Relaxed crystal structures

Sr7Mn4O13 (P21/c), relaxed in r2SCAN+U:
{"group": "P2_1/c", "cell": {"a": 6.864, "b": 9.801, "c": 10.085, "beta": 94.28}, "sites": [["Sr", "2a", 0, 0, 0], ["Sr", "4e", 0.1634, 0.1407, 0.3017], ["Sr", "4e", 0.336, 0.011, 0.6616], ["Sr", "4e", 0.4938, 0.1782, 0.0372], ["Mn", "4e", 0.0747, 0.6649, 0.9236], ["Mn", "4e", 0.2688, 0.6767, 0.7203], ["O", "2c", 0, 0, 0.5], ["O", "4e", 0.0046, 0.6064, 0.7275], ["O", "4e", 0.1608, 0.2461, 0.544], ["O", "4e", 0.1727, 0.6733, 0.3331], ["O", "4e", 0.3386, 0.5904, 0.9157], ["O", "4e", 0.3453, 0.5281, 0.6222], ["O", "4e", 0.4974, 0.2284, 0.2993]]}

Mn4B6O13 (I-43m), relaxed in r2SCAN+U:
{"group": "I-43m", "cell": {"a": 7.614}, "sites": [["Mn", "8c", 0.1543, 0.1543, 0.1543], ["B", "12d", 0.25, 0.5, 0], ["O", "2a", 0, 0, 0], ["O", "24g", 0.1431, 0.1431, 0.4252]]}

Mg3MnO4 (Cmmm), relaxed in r2SCAN+U:
{"group": "Cmmm", "cell": {"a": 8.551, "b": 6.057, "c": 3.013}, "sites": [["Mn", "2a", 0, 0, 0], ["Mg", "2b", 0.5, 0, 0], ["Mg", "4f", 0.25, 0.25, 0.5], ["O", "4g", 0.2547, 0, 0], ["O", "4j", 0, 0.261, 0.5]]}

ZnMn3Al8O16 (P-4m2), relaxed in r2SCAN+U:
{"group": "P-4m2", "cell": {"a": 5.781, "c": 8.18}, "sites": [["Zn", "1a", 0, 0, 0], ["Mn", "1c", 0.5, 0.5, 0.5], ["Mn", "2g", 0, 0.5, 0.249], ["Al", "4j", 0.2488, 0, 0.3735], ["Al", "4k", 0.2497, 0.5, 0.8769], ["O", "4j", 0.278, 0, 0.1374], ["O", "4k", 0.2164, 0.5, 0.6437], ["O", "4k", 0.2834, 0.5, 0.1087], ["O", "4j", 0.2176, 0, 0.6082]]}

MnAl2O4 (P4122), relaxed in r2SCAN+U:
{"group": "P4_122", "cell": {"a": 5.817, "c": 8.098}, "sites": [["Mn", "4a", 0, 0.2393, 0], ["Al", "4b", 0.5, 0.2482, 0], ["Al", "4c", 0.2613, 0.2613, 0.375], ["O", "8d", 0.9933, 0.2765, 0.2666], ["O", "8d", 0.5082, 0.2726, 0.236]]}

MnAl2O4 (Pnma), relaxed in r2SCAN+U:
{"group": "Pbnm", "cell": {"a": 4.806, "b": 10.401, "c": 5.89}, "sites": [["Al", "4a", 0, 0, 0], ["Mn", "4c", 0.986, 0.2755, 0.25], ["Al", "4c", 0.4271, 0.0838, 0.25], ["O", "4c", 0.7872, 0.0767, 0.25], ["O", "4c", 0.2751, 0.4368, 0.25], ["O", "8d", 0.2461, 0.1442, 0.0142]]}
